Relaxed structures: GaAs0.6875Sb0.3125/In0.125Al0.875As on In0.125Al0.875As(001)

Each layer is strained to the substrate's lattice, and an alloy is one quasirandom cell.

A superlattice of the two layers (Al20As42Ga24In4Sb6), relaxed in r2SCAN:
96
Lattice="8.0865 0 0 0 8.0865 0 0 0 34.736" pbc="T T T"
Ga 0.098 8.061 0.737
Ga 3.944 8.059 0.74
Ga 0.023 4.066 0.852
Ga 4.023 4.065 0.885
As 2.022 8.057 2.233
Sb 6.063 8.079 2.232
As 2.017 4.068 2.3
As 6.071 4.05 2.271
Ga 2.019 1.997 3.641
Ga 6.067 2.098 3.744
Ga 2.028 6.087 3.701
Ga 6.06 5.987 3.767
As 0.031 2.015 5.096
As 4.012 2.017 5.097
As 0.024 6.071 5.121
As 4.021 6.067 5.159
Ga 0.005 0.005 6.536
Ga 0.091 4.037 6.477
Ga 3.947 4.013 6.513
Ga 4.041 0.029 6.567
As 2.004 0.021 7.975
As 6.088 0.036 7.977
As 2 4.016 7.971
Sb 6.081 4.024 8.002
Ga 2.017 6.05 9.329
Ga 1.949 2.029 9.429
Ga 6.068 6.18 9.442
Ga 6.172 1.924 9.542
As 0.051 2.019 11.001
Sb 4.024 2.004 10.996
Sb 0.037 6.072 10.997
Sb 4.005 6.075 10.991
Ga 0.116 0.095 12.504
Ga 0 3.956 12.538
Ga 3.914 0 12.601
Ga 4.055 4.035 12.594
Sb 6.081 0.015 14.019
As 2.026 4.015 13.967
As 6.068 4.015 13.995
As 1.991 0.028 14.067
Ga 2.015 6.027 15.387
Ga 2.036 2.061 15.463
Ga 6.042 2.117 15.535
Ga 6.07 5.957 15.486
As 0.037 5.941 16.819
As 4.019 2.045 16.947
As 0.016 2.143 16.864
As 4.004 6.041 16.861
Al 4.001 4.072 18.341
In 0.023 8.068 18.309
Al 4.015 8.059 18.3
Al 0.041 4.062 18.359
As 6.061 4.153 19.685
As 2.026 4.049 19.82
As 5.961 7.982 19.757
As 2.121 8.083 19.86
Al 2.038 2.028 21.243
In 6.046 2.041 21.216
Al 6.048 6.051 21.231
Al 2.035 6.06 21.25
As 8.08 6.068 22.646
As 0.089 2.019 22.721
As 4.046 6.057 22.671
As 3.95 2.027 22.752
Al 0.011 4.058 24.09
Al 4.03 4.058 24.097
Al 0.009 8.073 24.096
Al 4.031 8.07 24.103
As 6.064 0.001 25.502
As 6.054 4.043 25.483
As 2.03 4.055 25.502
As 2.019 8.078 25.523
Al 2.036 2.035 26.913
Al 6.047 2.032 26.908
Al 2.034 6.055 26.909
Al 6.046 6.056 26.904
As 8.083 2.11 28.276
As 0.004 5.977 28.256
As 4.031 6.072 28.337
As 4.044 2.015 28.361
Al 0.007 4.056 29.754
Al 4.036 4.058 29.754
In 0.021 8.075 29.79
Al 4.024 8.072 29.782
As 6.066 4.138 31.135
As 2.022 4.042 31.182
As 5.964 7.989 31.248
As 2.126 0.004 31.334
In 6.045 2.05 32.7
Al 2.038 2.072 32.667
Al 2.037 6.016 32.659
Al 6.049 6.032 32.689
As 0.016 6.032 34.07
As 4.026 6.011 34.103
As 0.111 2.051 34.165
As 3.927 2.067 34.202
